Relaxed structures: P4/mmm TiAl(101) on Pmmm KAuO2(011)

6 cells of TiAl(101) on 4 of KAuO2(011), with [12-1] along [11-1]; the film is strained by +0.4% and −1.5% in the plane and +0.4% along its normal. The learned potential PET-MAD placed the film on the substrate, for up to three pairs of terminations. DFT then relaxed up to 6 Å on each side of the interface, with the rest of the substrate held and the rest of the film rigid, and the same atoms of each slab alone.

The interface (30 Al, 32 Au, 32 K, 64 O and 30 Ti atoms), relaxed in r2SCAN+rVV10:
188
Lattice="3.025 6.7893 0 -9.0749 6.7893 0 0 0 48" pbc="T T F"
O -1.508 1.448 6.873
O -7.558 8.237 6.873
O -4.533 8.237 6.873
O -1.508 8.237 6.873
Au -3.02 2.677 7.335
Au 0.005 2.677 7.335
Au -6.045 9.466 7.335
Au -3.02 9.466 7.335
K -6.041 6.139 7.432
K -3.016 6.139 7.432
K 0.009 6.139 7.432
K -6.041 12.928 7.432
O -4.535 3.92 7.832
O -1.51 3.921 7.832
O 1.515 3.921 7.832
O -4.535 10.71 7.832
O -7.561 6.396 9.77
O -4.535 6.396 9.77
O -1.51 6.396 9.77
O 1.514 6.396 9.77
Au 0.002 0.763 10.424
K -3.022 4.159 10.352
K 0.003 4.159 10.352
Au -6.048 7.553 10.424
Au -3.023 7.553 10.424
Au 0.002 7.553 10.424
K -6.047 10.948 10.352
K -3.022 10.948 10.352
O -1.511 1.93 11.055
O -7.561 8.719 11.055
O -4.536 8.719 11.055
O -1.511 8.719 11.055
O -4.537 4.585 12.692
O -1.512 4.585 12.692
O 1.512 4.585 12.692
O -4.537 11.375 12.692
K -3.025 2.333 13.384
K 0 2.333 13.384
Au -6.05 5.727 13.384
Au -3.025 5.727 13.384
Au 0 5.727 13.384
K -6.05 9.122 13.384
K -3.025 9.122 13.384
Au -6.05 12.517 13.384
O -7.562 6.869 14.077
O -4.537 6.869 14.077
O -1.512 6.869 14.077
O 1.512 6.869 14.077
O -1.512 2.761 15.702
O -7.562 9.55 15.702
O -4.537 9.55 15.702
O -1.512 9.55 15.702
K 0 0.508 16.394
Au -3.025 3.903 16.394
Au 0 3.903 16.394
K -6.05 7.298 16.394
K -3.025 7.298 16.394
K 0 7.298 16.394
Au -6.05 10.692 16.394
Au -3.025 10.692 16.394
O -4.537 5.045 17.086
O -1.512 5.045 17.086
O 1.512 5.045 17.086
O -4.537 11.834 17.086
O -7.562 7.726 18.711
O -4.537 7.726 18.711
O -1.512 7.726 18.711
O 1.512 7.726 18.711
Au 0 2.079 19.404
K -6.05 5.473 19.404
K -3.025 5.473 19.404
K 0 5.473 19.404
Au -6.05 8.868 19.404
Au -3.025 8.868 19.404
Au 0 8.868 19.404
K -6.05 12.263 19.404
O -1.512 3.22 20.096
O -7.562 10.01 20.096
O -4.537 10.01 20.096
O -1.512 10.01 20.096
O -7.562 5.902 21.721
O -4.537 5.902 21.721
O -1.512 5.902 21.721
O 1.512 5.901 21.721
Au 0 0.254 22.413
K -3.025 3.649 22.413
K 0 3.649 22.413
Au -6.05 7.043 22.413
Au -3.025 7.044 22.413
Au 0 7.043 22.413
K -6.05 10.438 22.413
K -3.025 10.438 22.413
O -1.512 1.396 23.105
O -7.562 8.185 23.105
O -4.537 8.185 23.105
O -1.513 8.185 23.105
O -4.507 4.176 24.565
O -1.507 4.121 24.724
O 1.49 4.074 24.755
O -4.549 10.824 24.762
Au -3.024 5.349 25.232
Au -6.051 5.262 25.256
Au 0.003 5.255 25.392
K -6.078 8.623 25.351
K -0.01 8.678 25.375
Au -6.053 11.99 25.41
K 0.015 1.958 25.823
O -4.556 6.487 25.818
O -7.562 6.325 26.065
O -1.503 6.4 26.088
O 1.523 6.342 26.153
K -3.029 8.79 26.183
O -4.997 3.808 27.858
O -7.211 8.73 27.895
O -1.61 2.2 28.129
K -5.804 6.331 28.097
K -2.709 4.877 28.178
K -0.056 6.457 28.35
K -8.938 6.727 28.364
O -3.286 7.479 28.593
Au -0.162 2.847 29.68
Au -6.396 9.072 29.678
Au -2.559 10.32 29.703
Au -2.939 2.282 29.839
Ti -3.834 8.115 30.037
O -4.791 6.612 30.687
O -1.186 5.349 30.766
O -7.447 5.862 30.766
O 1.458 6.311 30.907
Ti 0.519 4.806 31.719
Ti -6.355 7.131 31.723
Al -3.792 11.106 31.732
Ti -1.965 3.828 31.766
Al -1.803 6.708 31.794
Al 0.794 7.762 31.844
Al 0.397 2.058 31.941
Al -4.271 5.339 31.891
Ti -1.569 9.343 31.912
Al -6.223 9.98 31.937
Ti -5.949 12.781 31.872
Ti -1.271 2.204 34.105
Ti 1.269 3.368 34.147
Al -1.04 5.058 34.135
Ti -5.823 5.569 34.097
Ti -3.309 6.746 34.102
Al -8.061 7.334 34.132
Ti -0.757 7.829 34.135
Al -5.566 8.44 34.135
Al -3.558 3.909 34.157
Al 1.485 6.184 34.177
Al -3.062 9.556 34.171
Ti -5.301 11.278 34.161
Ti -0.639 0.774 36.461
Al -2.908 2.471 36.461
Al -0.387 3.603 36.461
Ti -5.177 4.168 36.461
Ti -2.656 5.3 36.461
Al -7.445 5.866 36.461
Ti -0.135 6.432 36.461
Al -4.925 6.997 36.461
Al -2.404 8.129 36.461
Ti -7.193 8.695 36.461
Ti -4.672 9.826 36.461
Al -6.941 11.524 36.461
Al 0.256 2.15 38.782
Ti -2.013 3.845 38.755
Ti 0.508 4.976 38.755
Al -4.281 5.544 38.782
Al -1.76 6.676 38.782
Ti -6.55 7.239 38.755
Al 0.76 7.807 38.782
Ti -4.029 8.371 38.755
Ti -1.509 9.502 38.755
Al -6.298 10.07 38.782
Al -3.777 11.202 38.782
Ti -6.046 12.897 38.755
Ti -1.375 2.393 41.049
Ti 1.145 3.525 41.049
Ti -5.913 5.788 41.049
Ti -3.392 6.92 41.049
Ti -0.871 8.051 41.049
Ti -5.409 11.446 41.049
Al -3.648 4.104 41.165
Al -1.127 5.235 41.165
Al 1.394 6.367 41.165
Al -8.185 7.498 41.165
Al -5.664 8.63 41.165
Al -3.143 9.761 41.165

The strained slab of P4/mmm TiAl(101) alone (30 Al and 30 Ti atoms), relaxed in r2SCAN+rVV10:
60
Lattice="3.025 6.7893 0 -9.0749 6.7893 0 0 0 23.04" pbc="T T F"
Al 0.371 1.945 6.825
Al -4.167 5.34 6.825
Al -1.646 6.471 6.825
Al 0.875 7.603 6.825
Al -6.183 9.866 6.825
Al -3.662 10.997 6.825
Ti -1.905 3.66 6.96
Ti 0.617 4.792 6.96
Ti -6.442 7.055 6.96
Ti -3.921 8.187 6.96
Ti -1.4 9.319 6.959
Ti -5.938 12.713 6.959
Ti -1.266 2.215 9.218
Ti 1.255 3.346 9.218
Al -3.538 3.919 9.199
Al -1.017 5.051 9.199
Ti -5.803 5.609 9.218
Al 1.504 6.182 9.199
Ti -3.283 6.741 9.218
Al -8.075 7.314 9.199
Ti -0.762 7.872 9.218
Al -5.554 8.445 9.199
Al -3.034 9.577 9.199
Ti -5.299 11.267 9.218
Ti -0.628 0.773 11.518
Al -2.897 2.47 11.518
Al -0.376 3.602 11.518
Ti -5.165 4.167 11.518
Ti -2.645 5.299 11.518
Al -7.434 5.865 11.518
Ti -0.124 6.431 11.518
Al -4.913 6.996 11.518
Al -2.393 8.128 11.518
Ti -7.182 8.694 11.518
Ti -4.661 9.825 11.518
Al -6.93 11.523 11.518
Al 0.267 2.148 13.84
Ti -2.002 3.844 13.813
Ti 0.519 4.975 13.813
Al -4.27 5.543 13.84
Al -1.749 6.675 13.84
Ti -6.539 7.238 13.813
Al 0.772 7.806 13.84
Ti -4.018 8.37 13.813
Ti -1.497 9.501 13.813
Al -6.287 10.069 13.84
Al -3.766 11.201 13.84
Ti -6.035 12.896 13.813
Ti -1.364 2.392 16.107
Ti 1.157 3.524 16.107
Ti -5.902 5.787 16.107
Ti -3.381 6.919 16.107
Ti -0.86 8.05 16.107
Ti -5.397 11.445 16.107
Al -3.636 4.102 16.223
Al -1.116 5.234 16.223
Al 1.405 6.365 16.223
Al -8.174 7.497 16.223
Al -5.653 8.629 16.223
Al -3.132 9.76 16.223
